Relaxed point defects in AlGaAsP (R3m)

Each is one defect in a periodic cell, named by the atoms that it adds and removes. Nearby atoms may have rearranged, and its site needn't be the most stable one. Unless it was free, the lattice is the bulk crystal's, which may come from another functional.

One interstitial P atom (Al12As12Ga12P13, charge +3), loosely relaxed in r2SCAN:
49
Lattice="-7.8764 2.2737 -6.4331 -1.9691 -7.958 -6.4331 -9.8455 1.1369 6.4331" pbc="T T T"
Ga -9.862 -3.464 -9.83
As -7.893 -4.558 -8.881
As -11.829 -4.488 -8.874
Al -7.891 -4.556 -6.426
Al -3.962 -4.563 -6.37
Al -15.777 -4.524 -6.447
Al -11.793 -4.487 -6.428
Al -5.931 -1.155 -6.371
Al -13.794 -1.145 -6.353
Al -7.915 2.248 -6.368
Al -9.843 -1.099 -6.35
P -9.86 -5.694 -5.739
P -5.929 -5.69 -5.694
P -13.778 -5.602 -5.71
P -15.765 -2.283 -5.668
P -7.893 -2.29 -5.692
P -11.807 -2.241 -5.658
P -9.837 1.14 -5.603
Ga -9.809 -5.661 -3.42
Ga -13.775 -5.316 -3.379
Ga -5.965 1.148 -3.398
Ga -5.961 -5.741 -3.342
Ga -4.237 -2.444 -3.329
Ga -15.804 -2.305 -3.341
Ga -7.953 -2.29 -3.34
Ga -11.771 -2.167 -3.303
Ga -13.67 1.12 -3.302
Ga -9.793 1.168 -3.234
As -7.928 -6.855 -2.459
As -9.9 -3.437 -2.458
As -6.084 -3.512 -2.366
As -1.957 -3.364 -2.429
As -13.768 -3.207 -2.374
As -15.569 -0.09 -2.376
As -7.833 -0.041 -2.441
As -3.891 -0.009 -2.428
As -11.743 0.041 -2.313
Al -9.835 -3.447 -0.012
Al -7.811 -0.015 0.005
Al -3.903 -0.018 0.084
Al -11.79 0.011 0.205
P -11.818 -4.555 0.706
P -9.769 -1.177 0.723
P -15.758 2.27 0.705
P -13.816 -1.158 0.789
P -5.872 -1.15 0.776
P -11.796 0.01 3.01
Ga -9.522 -1.311 3.055
As -9.898 1.105 3.996

One interstitial P atom (Al12As12Ga12P13, charge -1), loosely relaxed in r2SCAN:
49
Lattice="-7.8764 2.2737 -6.4331 -1.9691 -7.958 -6.4331 -9.8455 1.1369 6.4331" pbc="T T T"
Ga -9.851 -3.441 -9.721
As -7.753 -4.474 -9.022
As -11.867 -4.549 -8.889
P -9.481 -5.474 -6.73
Al -7.549 -4.355 -6.568
Al -11.776 -4.613 -6.409
Al -15.766 -4.547 -6.394
Al -9.842 -1.162 -6.425
Al -7.972 2.214 -6.296
P -15.693 -2.244 -5.757
P -13.848 -5.684 -5.678
P -5.802 -5.664 -5.701
P -11.787 -2.316 -5.686
P -7.807 -2.192 -5.701
P -9.925 1.092 -5.619
P -10.621 -6.148 -4.997
Ga -15.654 -2.221 -3.419
Ga -13.789 -5.698 -3.314
Ga -5.9 -5.663 -3.346
Ga -11.794 -2.285 -3.321
Ga -7.859 -2.278 -3.345
Ga -3.927 -2.267 -3.316
Ga -9.881 1.115 -3.267
Ga -5.933 1.148 -3.282
Ga -13.78 1.158 -3.323
Ga -9.894 -5.722 -2.909
As -13.752 -3.414 -2.465
As -5.888 -3.398 -2.473
As -15.735 0.024 -2.464
As -7.825 -6.824 -2.411
As -9.823 -3.377 -2.416
As -1.974 -3.431 -2.446
As -11.841 -0.018 -2.427
As -7.903 -0.046 -2.449
As -3.956 0.005 -2.445
Al -13.706 -3.402 0.001
Al -9.851 -3.437 0.036
Al -5.854 -3.388 -0.021
Al -11.817 -0.007 0.034
Al -7.914 0.045 0.031
Al -3.959 0.017 0.007
Al -15.704 0.063 0.003
P -5.925 -1.103 0.744
P -11.796 -4.586 0.769
P -9.878 -1.21 0.755
P -13.775 -1.133 0.752
P -15.77 2.308 0.772
Ga -9.856 -1.146 3.118
As -9.967 1.06 4.166

One interstitial P atom (Al12As12Ga12P13, charge -3), loosely relaxed in r2SCAN:
49
Lattice="-7.8764 2.2737 -6.4331 -1.9691 -7.958 -6.4331 -9.8455 1.1369 6.4331" pbc="T T T"
Ga -9.829 -3.398 -9.715
As -11.825 -4.51 -8.877
As -7.915 -4.57 -8.751
Al -10.075 -1.035 -6.512
Al -15.762 -4.61 -6.393
Al -19.648 -4.525 -6.413
Al -11.726 -4.452 -6.399
Al -4.064 -4.414 -6.325
Al -5.85 -1.321 -6.32
Al -13.975 -1.248 -6.276
Al -7.717 -4.46 -6.235
P -5.96 -6.057 -5.8
P -8.215 -2.138 -5.796
P -13.676 -5.552 -5.653
P -9.79 1.166 -5.723
P -9.775 -5.643 -5.644
P -15.906 -2.363 -5.573
P -11.911 -2.216 -5.618
P -5.777 -3.348 -5.129
Ga -4.047 -2.338 -3.715
Ga -5.943 -5.664 -3.414
Ga -7.883 -2.311 -3.408
Ga -9.764 1.183 -3.375
Ga -13.81 -5.689 -3.274
Ga -9.858 -5.691 -3.286
Ga -11.838 -2.264 -3.251
Ga -13.791 1.115 -3.252
Ga -5.886 1.144 -3.281
Ga -15.824 -2.317 -3.212
As -2.103 -3.35 -2.549
As -3.952 -0.15 -2.549
As -11.708 0.065 -2.507
As -7.882 -6.836 -2.421
As -13.817 -3.414 -2.378
As -9.864 -3.408 -2.419
As -15.769 -0.031 -2.375
As -7.848 -0.025 -2.441
As -5.991 -3.455 -2.243
Al -3.965 -0.261 -0.081
Al -11.44 0.217 -0.08
Al -9.903 -3.387 0.042
Al -7.75 0.029 0.036
P -13.318 -0.869 0.415
P -11.877 -4.503 0.771
P -5.908 -1.252 0.814
P -9.679 -1.11 0.783
P -15.743 2.193 0.772
Ga -9.859 -1.159 3.162
As -9.848 1.135 4.001

One interstitial P atom (Al12As12Ga12P13, charge +2, atomic moments summing to 0.6 μB), loosely relaxed in r2SCAN:
49
Lattice="-7.8764 2.2737 -6.4331 -1.9691 -7.958 -6.4331 -9.8455 1.1369 6.4331" pbc="T T T"
Ga -9.852 -3.457 -9.821
As -11.823 -4.498 -8.885
As -7.873 -4.546 -8.899
Al -15.768 -4.527 -6.457
Al -3.962 -4.561 -6.385
Al -11.794 -4.492 -6.436
Al -7.882 -4.55 -6.446
Al -5.93 -1.153 -6.385
Al -13.799 -1.147 -6.381
Al -9.852 -1.112 -6.368
Al -7.899 2.259 -6.381
P -9.847 -5.688 -5.747
P -5.927 -5.693 -5.694
P -13.776 -5.598 -5.713
P -15.766 -2.283 -5.675
P -7.895 -2.285 -5.693
P -11.816 -2.242 -5.659
P -9.84 1.14 -5.628
Ga -9.786 -5.656 -3.419
Ga -13.773 -5.365 -3.384
Ga -5.953 1.152 -3.388
Ga -5.948 -5.743 -3.34
Ga -4.214 -2.434 -3.323
Ga -15.785 -2.292 -3.339
Ga -7.953 -2.276 -3.339
Ga -11.786 -2.169 -3.297
Ga -13.675 1.11 -3.296
Ga -9.821 1.157 -3.246
As -7.903 -6.86 -2.469
As -9.894 -3.42 -2.472
As -7.843 -0.028 -2.454
As -6.081 -3.508 -2.392
As -1.988 -3.422 -2.423
As -13.766 -3.248 -2.389
As -15.601 -0.065 -2.39
As -3.958 -0.011 -2.425
As -11.753 0.034 -2.289
Al -9.834 -3.438 -0.028
Al -7.815 -0.014 -0.005
Al -3.919 -0.018 0.064
Al -11.798 0.006 0.29
P -11.814 -4.548 0.709
P -9.762 -1.178 0.717
P -15.751 2.273 0.709
P -13.833 -1.167 0.785
P -5.876 -1.156 0.776
Ga -9.559 -1.288 3.046
P -11.782 0.014 3.21
As -9.833 1.143 4

One interstitial P atom (Al12As12Ga12P13, charge -2, atomic moments summing to 0.5 μB), loosely relaxed in r2SCAN:
49
Lattice="-7.8764 2.2737 -6.4331 -1.9691 -7.958 -6.4331 -9.8455 1.1369 6.4331" pbc="T T T"
Ga -9.846 -3.399 -9.718
As -11.817 -4.529 -8.864
As -7.912 -4.567 -8.797
Al -10.05 -1.075 -6.469
Al -15.768 -4.609 -6.392
Al -19.663 -4.534 -6.414
Al -11.743 -4.468 -6.394
Al -4.01 -4.471 -6.376
Al -5.874 -1.242 -6.373
Al -7.773 -4.49 -6.32
Al -13.967 -1.244 -6.341
P -5.965 -5.984 -5.73
P -8.161 -2.176 -5.73
P -9.808 1.157 -5.718
P -9.795 -5.656 -5.648
P -13.695 -5.562 -5.649
P -15.889 -2.354 -5.603
P -11.921 -2.226 -5.633
P -5.618 -3.25 -5.249
Ga -3.994 -2.305 -3.608
Ga -5.942 -5.717 -3.351
Ga -7.924 -2.286 -3.351
Ga -9.786 1.17 -3.362
Ga -13.802 -5.689 -3.276
Ga -9.856 -5.689 -3.287
Ga -11.844 -2.261 -3.265
Ga -13.787 1.103 -3.267
Ga -5.897 1.131 -3.283
Ga -15.813 -2.31 -3.241
As -2.066 -3.37 -2.508
As -3.95 -0.104 -2.507
As -11.728 0.049 -2.485
As -7.897 -6.854 -2.416
As -13.816 -3.412 -2.404
As -9.883 -3.411 -2.414
As -15.767 -0.03 -2.402
As -7.861 -0.013 -2.43
As -5.983 -3.453 -2.338
Al -11.451 0.209 -0.053
Al -9.905 -3.394 0.042
Al -3.987 -0.213 -0.035
Al -7.771 0.021 0.04
P -13.343 -0.884 0.459
P -11.867 -4.519 0.775
P -5.92 -1.255 0.799
P -9.694 -1.122 0.787
P -15.753 2.211 0.778
Ga -9.856 -1.156 3.159
As -9.848 1.133 3.998

One interstitial As atom (Al12As13Ga12P12, charge +1), relaxed in r2SCAN:
49
Lattice="-7.8764 2.2737 -6.4331 -1.9691 -7.958 -6.4331 -9.8455 1.1369 6.4331" pbc="T T T"
Ga -9.944 -3.434 -9.852
As -11.872 -4.616 -8.913
As -8.006 -4.623 -8.925
P -9.303 -4.372 -6.942
Al -12.043 -4.587 -6.459
Al -15.792 -4.492 -6.384
Al -9.825 -1.29 -6.426
Al -7.953 2.195 -6.429
Al -13.765 -1.17 -6.349
Al -7.246 -4.116 -6.156
P -13.929 -5.727 -5.653
P -9.891 1.036 -5.697
As -10.222 -6 -5.617
P -5.741 -5.747 -5.623
P -11.828 -2.35 -5.644
P -15.756 -2.26 -5.593
P -7.673 -1.941 -5.555
Ga -13.83 -5.723 -3.3
Ga -5.926 -5.701 -3.261
Ga -11.838 -2.318 -3.289
Ga -3.94 -2.321 -3.272
Ga -5.939 1.034 -3.29
Ga -13.792 1.117 -3.285
Ga -9.91 1.074 -3.337
Ga -9.865 -5.732 -3.212
Ga -7.842 -2.277 -3.233
Ga -15.736 -2.248 -3.204
As -9.835 -3.436 -2.464
As -7.881 -6.84 -2.416
As -13.801 -3.459 -2.424
As -1.979 -3.49 -2.445
As -5.905 -3.445 -2.384
As -11.844 -0.051 -2.427
As -15.761 0.027 -2.396
As -7.933 -0.021 -2.427
As -3.964 -0.044 -2.43
Al -9.851 -3.492 0.001
Al -13.705 -3.411 0.014
Al -7.932 -0.276 -0.024
Al -3.957 -0.057 0.006
Al -11.821 -0.034 0.027
Al -15.593 0.178 0.047
P -11.81 -4.62 0.683
P -9.914 -1.263 0.776
P -13.764 -1.158 0.79
P -5.9 -1.171 0.784
P -15.762 2.388 0.795
Ga -9.878 -1.199 3.133
As -9.902 1.073 3.986

One interstitial As atom (Al12As13Ga12P12, charge +3), loosely relaxed in r2SCAN:
49
Lattice="-7.8764 2.2737 -6.4331 -1.9691 -7.958 -6.4331 -9.8455 1.1369 6.4331" pbc="T T T"
Ga -9.858 -3.469 -9.813
As -7.894 -4.559 -8.874
As -11.829 -4.501 -8.87
Al -7.884 -4.552 -6.421
Al -3.954 -4.562 -6.356
Al -15.776 -4.531 -6.436
Al -11.788 -4.501 -6.424
Al -13.798 -1.145 -6.353
Al -9.842 -1.108 -6.351
Al -5.925 -1.148 -6.358
Al -7.908 2.253 -6.376
P -9.848 -5.687 -5.726
P -5.924 -5.687 -5.684
P -13.775 -5.619 -5.69
P -15.766 -2.284 -5.664
P -11.811 -2.251 -5.667
P -7.887 -2.287 -5.685
P -9.837 1.14 -5.629
Ga -9.796 -5.659 -3.403
Ga -5.968 1.153 -3.384
Ga -5.953 -5.748 -3.334
Ga -13.76 -5.32 -3.324
Ga -4.239 -2.446 -3.266
Ga -15.813 -2.314 -3.34
Ga -7.96 -2.275 -3.335
Ga -11.769 -2.194 -3.317
Ga -13.691 1.132 -3.315
Ga -9.785 1.175 -3.262
As -7.912 -6.857 -2.45
As -9.893 -3.428 -2.45
As -6.104 -3.519 -2.364
As -1.962 -3.425 -2.419
As -13.771 -3.194 -2.366
As -15.56 -0.103 -2.367
As -11.744 0.039 -2.391
As -7.847 -0.031 -2.438
As -3.947 0.019 -2.42
Al -9.841 -3.443 -0.002
Al -7.823 -0.004 0.01
Al -11.794 0.009 0.064
Al -3.91 -0.012 0.083
P -11.816 -4.558 0.719
P -9.783 -1.168 0.745
P -15.761 2.274 0.716
P -13.806 -1.152 0.812
P -5.884 -1.146 0.769
As -11.807 0.005 2.84
Ga -9.518 -1.297 3.112
As -9.835 1.14 4.002

One interstitial As atom (Al12As13Ga12P12, charge -1), loosely relaxed in r2SCAN:
49
Lattice="-7.8764 2.2737 -6.4331 -1.9691 -7.958 -6.4331 -9.8455 1.1369 6.4331" pbc="T T T"
Ga -9.875 -3.368 -9.755
As -11.847 -4.572 -8.923
As -7.903 -4.516 -8.917
As -11.401 -2.015 -6.869
Al -9.421 -0.874 -6.599
Al -7.9 -4.503 -6.468
Al -15.759 -4.523 -6.439
Al -11.865 -4.51 -6.436
Al -13.819 -1.159 -6.427
Al -4.048 -4.583 -6.337
P -13.829 -5.743 -5.716
P -5.995 -5.713 -5.658
P -9.863 -5.622 -5.726
P -15.862 -2.242 -5.715
P -7.73 -2.231 -5.74
P -9.755 1.272 -5.74
P -12.654 -2.723 -5.071
Ga -13.798 -5.665 -3.351
Ga -9.837 -5.628 -3.363
Ga -7.866 -2.229 -3.386
Ga -13.756 1.157 -3.362
Ga -9.822 1.159 -3.388
Ga -5.892 1.169 -3.356
Ga -5.951 -5.687 -3.306
Ga -15.774 -2.257 -3.348
Ga -3.935 -2.281 -3.315
Ga -11.884 -2.281 -2.998
As -1.814 -3.3 -2.639
As -7.909 -6.812 -2.463
As -9.812 -3.372 -2.471
As -5.966 -3.392 -2.484
As -15.711 0.027 -2.503
As -7.852 0.04 -2.517
As -3.942 0.002 -2.484
As -11.788 0.056 -2.468
As -13.914 -3.456 -2.31
Al -7.819 0.062 -0.068
Al -11.752 -6.714 -0.039
Al -9.886 -3.366 -0.018
Al -15.646 0.036 -0.037
Al -11.816 -0.008 -0.013
Al -3.931 -0.011 -0.035
P -9.776 -1.07 0.627
P -11.841 -4.475 0.731
P -13.749 -1.155 0.737
P -5.887 -1.142 0.707
P -15.74 2.305 0.713
Ga -9.722 -1.04 2.963
As -9.823 1.2 3.928

One interstitial As atom (Al12As13Ga12P12, charge -3), relaxed in r2SCAN:
49
Lattice="-7.8764 2.2737 -6.4331 -1.9691 -7.958 -6.4331 -9.8455 1.1369 6.4331" pbc="T T T"
Ga -9.846 -3.399 -9.759
As -11.828 -4.515 -8.913
As -7.938 -4.582 -8.797
Al -10.092 -1.047 -6.558
Al -15.77 -4.6 -6.42
Al -11.742 -4.453 -6.435
Al -4.055 -4.428 -6.363
Al -5.866 -1.284 -6.373
Al -7.804 -4.497 -6.305
Al -13.982 -1.259 -6.204
P -5.973 -6.028 -5.819
P -8.226 -2.151 -5.839
P -9.8 1.165 -5.777
P -9.813 -5.671 -5.674
P -13.69 -5.556 -5.695
P -15.922 -2.375 -5.561
P -11.904 -2.229 -5.62
As -5.761 -3.302 -4.995
Ga -3.923 -2.258 -3.767
Ga -5.947 -5.627 -3.392
Ga -7.834 -2.351 -3.412
Ga -9.754 1.181 -3.43
Ga -13.807 -5.676 -3.319
Ga -9.866 -5.7 -3.315
Ga -11.814 -2.272 -3.262
Ga -13.783 1.127 -3.267
Ga -5.901 1.132 -3.327
Ga -15.834 -2.327 -3.213
As -2.08 -3.354 -2.588
As -3.947 -0.116 -2.581
As -11.692 0.069 -2.556
As -7.85 -0.044 -2.484
As -7.887 -6.824 -2.444
As -13.81 -3.412 -2.409
As -9.841 -3.423 -2.446
As -15.768 -0.029 -2.415
As -5.976 -3.46 -2.124
Al -3.982 -0.241 -0.113
Al -11.432 0.219 -0.136
Al -11.784 -6.801 -0.026
Al -9.897 -3.404 0.012
Al -7.757 0.007 -0.004
P -13.32 -0.868 0.323
P -11.88 -4.512 0.733
P -9.689 -1.124 0.737
P -15.755 2.204 0.732
P -5.909 -1.24 0.808
Ga -9.85 -1.162 3.114
As -9.858 1.128 3.959

One interstitial As atom (Al12As13Ga12P12, charge +2, atomic moments summing to 0.6 μB), loosely relaxed in r2SCAN:
49
Lattice="-7.8764 2.2737 -6.4331 -1.9691 -7.958 -6.4331 -9.8455 1.1369 6.4331" pbc="T T T"
Ga -9.854 -3.485 -9.823
As -11.823 -4.518 -8.888
As -7.871 -4.545 -8.888
Al -3.961 -4.559 -6.376
Al -15.767 -4.529 -6.45
Al -11.791 -4.499 -6.437
Al -7.876 -4.548 -6.437
Al -5.926 -1.153 -6.375
Al -13.8 -1.148 -6.375
Al -9.852 -1.124 -6.367
Al -7.893 2.262 -6.396
P -9.84 -5.684 -5.741
P -5.922 -5.692 -5.687
P -13.774 -5.6 -5.71
P -15.765 -2.283 -5.671
P -7.89 -2.283 -5.687
P -11.82 -2.249 -5.658
P -9.841 1.139 -5.654
Ga -9.751 -5.631 -3.414
Ga -13.768 -5.341 -3.368
Ga -5.978 1.165 -3.389
Ga -5.939 -5.75 -3.337
Ga -4.233 -2.443 -3.288
Ga -15.791 -2.295 -3.339
Ga -7.956 -2.271 -3.337
Ga -11.785 -2.177 -3.301
Ga -13.684 1.118 -3.301
Ga -9.828 1.15 -3.272
As -7.889 -6.859 -2.461
As -9.89 -3.405 -2.461
As -7.859 -0.024 -2.458
As -6.101 -3.521 -2.382
As -1.991 -3.492 -2.409
As -13.768 -3.227 -2.381
As -15.584 -0.077 -2.381
As -4.018 0.024 -2.411
As -11.755 0.035 -2.319
Al -9.834 -3.437 -0.018
Al -7.82 -0.008 -0.007
Al -3.929 -0.013 0.065
Al -11.801 0.006 0.221
P -11.815 -4.551 0.711
P -9.764 -1.175 0.719
P -15.754 2.273 0.712
P -13.831 -1.166 0.8
P -5.885 -1.155 0.776
Ga -9.535 -1.295 3.06
As -11.789 0.009 3.141
As -9.769 1.18 3.999

One interstitial Ga atom (Al12As12Ga13P12, charge +3), loosely relaxed in r2SCAN:
49
Lattice="-7.8764 2.2737 -6.4331 -1.9691 -7.958 -6.4331 -9.8455 1.1369 6.4331" pbc="T T T"
Ga -9.854 -3.585 -9.827
As -11.845 -4.544 -8.908
As -7.843 -4.531 -8.89
Al -19.609 -4.5 -6.417
Al -15.739 -4.525 -6.444
Al -11.811 -4.542 -6.441
Al -7.879 -4.549 -6.436
Al -9.833 -1.242 -6.38
Al -13.781 -1.135 -6.425
P -13.777 -5.679 -5.734
P -9.844 -5.685 -5.731
P -5.905 -5.648 -5.69
P -15.744 -2.269 -5.707
P -11.828 -2.281 -5.694
P -7.844 -2.291 -5.69
P -9.835 1.142 -5.739
Ga -13.794 -5.555 -3.402
Ga -9.701 -5.601 -3.407
Ga -15.733 -2.264 -3.366
Ga -4.023 -2.325 -3.386
Ga -6.062 1.213 -3.397
Ga -5.93 -5.673 -3.338
Ga -11.807 -2.273 -3.342
Ga -7.877 -2.302 -3.338
Ga -13.781 1.144 -3.342
Ga -9.873 1.119 -3.208
As -7.875 -6.835 -2.463
As -1.941 -3.495 -2.478
As -13.776 -3.361 -2.454
As -9.857 -3.402 -2.463
As -15.705 -0.021 -2.453
As -11.842 -0.015 -2.473
As -7.887 -0.031 -2.475
As -3.996 0.066 -2.478
As -5.93 -3.426 -2.438
Ga -1.993 -1.151 -1.74
Al -13.789 -3.399 -0.006
Al -9.819 -3.412 -0.011
Al -15.745 -0.013 -0.005
Al -11.806 0.005 -0.011
Al -7.871 -0.002 -0.008
Al -4.022 0.063 0.053
P -11.807 -4.517 0.717
P -13.767 -1.128 0.719
P -9.839 -1.135 0.699
P -5.921 -1.143 0.738
P -15.723 2.264 0.714
Ga -9.738 -1.214 3.031
As -9.818 1.151 3.943

One interstitial Ga atom (Al12As12Ga13P12, charge +1), loosely relaxed in r2SCAN:
49
Lattice="-7.8764 2.2737 -6.4331 -1.9691 -7.958 -6.4331 -9.8455 1.1369 6.4331" pbc="T T T"
Ga -9.852 -3.459 -9.761
As -11.806 -4.575 -8.876
As -7.885 -4.572 -8.862
Al -15.757 -4.592 -6.427
Al -11.804 -4.578 -6.42
Al -7.882 -4.573 -6.415
Al -9.746 -1.204 -6.374
Al -13.903 -1.222 -6.335
P -13.777 -5.702 -5.699
P -9.832 -5.695 -5.671
P -5.89 -5.646 -5.655
P -11.818 -2.316 -5.655
P -7.812 -2.313 -5.651
P -9.8 1.141 -5.675
P -15.835 -2.34 -5.648
Ga -3.925 -2.285 -3.555
Ga -13.749 -5.703 -3.345
Ga -9.834 -5.698 -3.31
Ga -5.895 -5.732 -3.289
Ga -15.776 -2.306 -3.288
Ga -11.817 -2.303 -3.287
Ga -7.895 -2.273 -3.285
Ga -13.793 1.119 -3.287
Ga -9.833 1.122 -3.321
Ga -5.935 1.126 -3.328
As -13.797 -3.449 -2.475
As -1.937 -3.442 -2.494
As -15.775 -0.021 -2.474
As -11.802 -0.013 -2.486
As -3.933 0.011 -2.497
As -7.874 -6.838 -2.443
As -9.844 -3.431 -2.442
As -5.925 -3.442 -2.45
As -7.877 -0.011 -2.444
Ga -3.959 -2.316 -0.961
Al -13.769 -3.449 -0.034
Al -9.871 -3.42 0.007
Al -15.761 0.003 -0.035
Al -11.77 0.007 -0.049
Al -7.882 -0.004 0.013
Al -17.696 3.406 -0.001
Al -3.93 0.079 0.054
P -13.759 -1.142 0.581
P -11.821 -4.558 0.744
P -9.842 -1.148 0.731
P -15.749 2.245 0.744
P -5.932 -1.145 0.78
Ga -9.827 -1.126 3.086
As -9.83 1.126 3.977

One interstitial Ga atom (Al12As12Ga13P12, charge +2, atomic moments summing to 0.6 μB), relaxed in r2SCAN:
49
Lattice="-7.8764 2.2737 -6.4331 -1.9691 -7.958 -6.4331 -9.8455 1.1369 6.4331" pbc="T T T"
Ga -9.852 -3.548 -9.825
As -11.828 -4.546 -8.897
As -7.841 -4.528 -8.905
Al -15.739 -4.531 -6.453
Al -7.869 -4.544 -6.453
Al -19.628 -4.513 -6.428
Al -11.805 -4.541 -6.441
Al -9.845 -1.219 -6.385
P -13.777 -5.682 -5.731
P -9.829 -5.676 -5.739
P -5.906 -5.663 -5.692
P -15.745 -2.27 -5.713
P -11.829 -2.281 -5.685
P -7.857 -2.285 -5.692
P -9.843 1.137 -5.669
Ga -13.791 -5.582 -3.394
Ga -9.701 -5.601 -3.406
Ga -15.737 -2.266 -3.366
Ga -4.03 -2.328 -3.379
Ga -6.03 1.197 -3.391
Ga -5.909 -5.689 -3.337
Ga -11.812 -2.272 -3.329
Ga -7.878 -2.279 -3.337
Ga -13.782 1.14 -3.328
Ga -9.879 1.115 -3.221
As -7.856 -6.832 -2.47
As -1.971 -3.503 -2.491
As -13.781 -3.374 -2.459
As -9.845 -3.386 -2.471
As -5.939 -3.433 -2.452
As -15.72 -0.017 -2.46
As -7.882 -0.018 -2.464
As -4.02 0.043 -2.492
As -11.847 -0.017 -2.45
Ga -1.959 -1.13 -1.717
Al -13.792 -3.41 -0.01
Al -9.823 -3.408 -0.021
Al -5.905 -3.409 -0.001
Al -15.756 -0.009 -0.011
Al -11.821 -0.004 -0.002
Al -7.866 0.004 -0.008
Al -4.009 0.04 0.048
P -11.805 -4.527 0.706
P -13.789 -1.141 0.721
P -9.84 -1.133 0.702
P -5.921 -1.145 0.749
P -15.73 2.269 0.706
Ga -9.76 -1.193 3.039
As -9.765 1.184 3.914

One interstitial Al atom (Al13As12Ga12P12, charge +3), relaxed in r2SCAN:
49
Lattice="-7.8764 2.2737 -6.4331 -1.9691 -7.958 -6.4331 -9.8455 1.1369 6.4331" pbc="T T T"
Ga -9.842 -3.555 -9.813
As -11.836 -4.533 -8.909
As -7.843 -4.529 -8.888
Al -7.884 -4.553 -6.435
Al -19.597 -4.494 -6.405
Al -15.738 -4.528 -6.446
Al -11.811 -4.545 -6.443
Al -9.842 -1.247 -6.38
P -13.777 -5.684 -5.735
P -9.849 -5.687 -5.722
P -5.908 -5.655 -5.694
P -15.748 -2.271 -5.71
P -11.836 -2.283 -5.697
P -7.851 -2.29 -5.694
P -9.837 1.14 -5.748
Ga -13.788 -5.569 -3.404
Ga -9.709 -5.607 -3.392
Ga -15.737 -2.267 -3.367
Ga -4.026 -2.326 -3.395
Ga -6.031 1.21 -3.379
Ga -5.93 -5.683 -3.34
Ga -11.81 -2.275 -3.343
Ga -7.883 -2.297 -3.34
Ga -13.784 1.141 -3.344
Ga -9.857 1.128 -3.205
As -7.87 -6.841 -2.463
As -1.96 -3.457 -2.478
As -13.78 -3.371 -2.46
As -9.858 -3.397 -2.464
As -5.934 -3.428 -2.454
As -15.715 -0.02 -2.459
As -11.836 -0.012 -2.481
As -7.873 -0.029 -2.475
As -3.974 0.03 -2.478
Al -1.969 -1.138 -1.701
Al -13.793 -3.404 -0.012
Al -9.821 -3.408 -0.013
Al -5.911 -3.412 -0.006
Al -15.751 -0.012 -0.011
Al -11.811 0.002 -0.018
Al -7.873 0 -0.009
Al -4.03 0.057 0.053
P -11.808 -4.512 0.724
P -13.775 -1.133 0.711
P -9.843 -1.133 0.7
P -5.926 -1.149 0.735
P -15.719 2.261 0.724
Ga -9.744 -1.197 3.03
As -9.817 1.155 3.947

Ga in place of one P atom (Al12As12Ga13P11, charge -2), relaxed in r2SCAN:
48
Lattice="-7.8764 2.2737 -6.4331 -1.9691 -7.958 -6.4331 -9.8455 1.1369 6.4331" pbc="T T T"
Ga -9.854 -3.435 -9.725
As -11.854 -4.535 -8.892
As -7.836 -4.524 -8.91
Al -11.822 -4.573 -6.41
Al -15.752 -4.549 -6.407
Al -7.864 -4.542 -6.441
Al -9.851 -1.164 -6.412
Al -13.747 -1.117 -6.43
Al -7.918 2.249 -6.402
P -13.823 -5.682 -5.656
Ga -9.831 -5.677 -5.739
P -5.867 -5.664 -5.717
P -15.722 -2.257 -5.706
P -11.827 -2.277 -5.69
P -7.837 -2.251 -5.717
P -9.876 1.116 -5.657
Ga -9.848 -5.686 -3.391
Ga -5.924 -5.694 -3.351
Ga -7.891 -2.286 -3.352
Ga -13.769 -5.702 -3.294
Ga -15.732 -2.261 -3.347
Ga -11.778 -2.285 -3.32
Ga -3.941 -2.275 -3.315
Ga -9.85 1.13 -3.28
Ga -5.929 1.142 -3.292
Ga -13.777 1.173 -3.321
As -13.765 -3.406 -2.457
As -5.908 -3.413 -2.468
As -15.739 0.013 -2.455
As -7.88 -0.044 -2.46
As -7.878 -6.804 -2.411
As -9.83 -3.42 -2.41
As -1.972 -3.419 -2.442
As -11.83 -0.008 -2.434
As -3.947 0 -2.44
Al -13.752 -3.42 0.007
Al -9.844 -3.411 0.026
Al -15.743 0.03 0.008
Al -11.802 0.006 0.027
Al -7.901 0.004 0.022
Al -3.961 0.006 0.022
P -13.777 -1.135 0.744
P -5.917 -1.147 0.742
P -11.8 -4.569 0.764
P -9.862 -1.173 0.775
P -15.764 2.296 0.764
Ga -9.852 -1.115 3.139
As -9.838 1.141 4.035

Ga in place of one As atom (Al12As11Ga13P12, charge -1, atomic moments summing to 0.6 μB), relaxed in r2SCAN:
48
Lattice="-7.8764 2.2737 -6.4331 -1.9691 -7.958 -6.4331 -9.8455 1.1369 6.4331" pbc="T T T"
Ga -9.726 -3.405 -9.78
As -11.758 -4.539 -8.876
Ga -7.907 -4.566 -8.786
Al -15.76 -4.573 -6.456
Al -11.791 -4.56 -6.422
Al -3.961 -4.552 -6.448
Al -7.866 -4.544 -6.381
Al -5.922 -1.157 -6.448
Al -9.835 -1.14 -6.44
Al -7.877 2.271 -6.425
P -15.761 -2.28 -5.763
P -13.78 -5.686 -5.691
P -11.817 -2.274 -5.695
P -9.849 1.135 -5.676
P -9.844 -5.684 -5.62
P -5.893 -5.696 -5.64
P -7.878 -2.259 -5.64
Ga -15.804 -2.31 -3.41
Ga -13.797 -5.704 -3.312
Ga -9.856 -5.691 -3.273
Ga -5.86 -5.708 -3.29
Ga -11.831 -2.274 -3.328
Ga -3.93 -2.271 -3.319
Ga -7.87 -2.223 -3.291
Ga -13.793 1.12 -3.329
Ga -9.828 1.146 -3.301
Ga -5.843 1.234 -3.347
As -7.865 -6.844 -2.467
As -13.827 -3.412 -2.483
As -9.857 -3.39 -2.467
As -5.906 -3.413 -2.469
As -1.99 -3.412 -2.469
As -15.773 -0.045 -2.483
As -11.818 -0.002 -2.458
As -3.95 -0.02 -2.47
As -7.841 0.043 -2.443
Al -9.871 -3.407 -0.022
Al -5.904 -3.41 -0.024
Al -11.819 -0.004 0.002
Al -7.874 0.025 0.011
Al -3.935 0.009 -0.008
P -11.837 -4.534 0.707
P -13.787 -1.14 0.735
P -9.843 -1.135 0.742
P -5.907 -1.141 0.737
P -15.75 2.246 0.707
Ga -9.865 -1.144 3.121
As -9.861 1.124 3.99
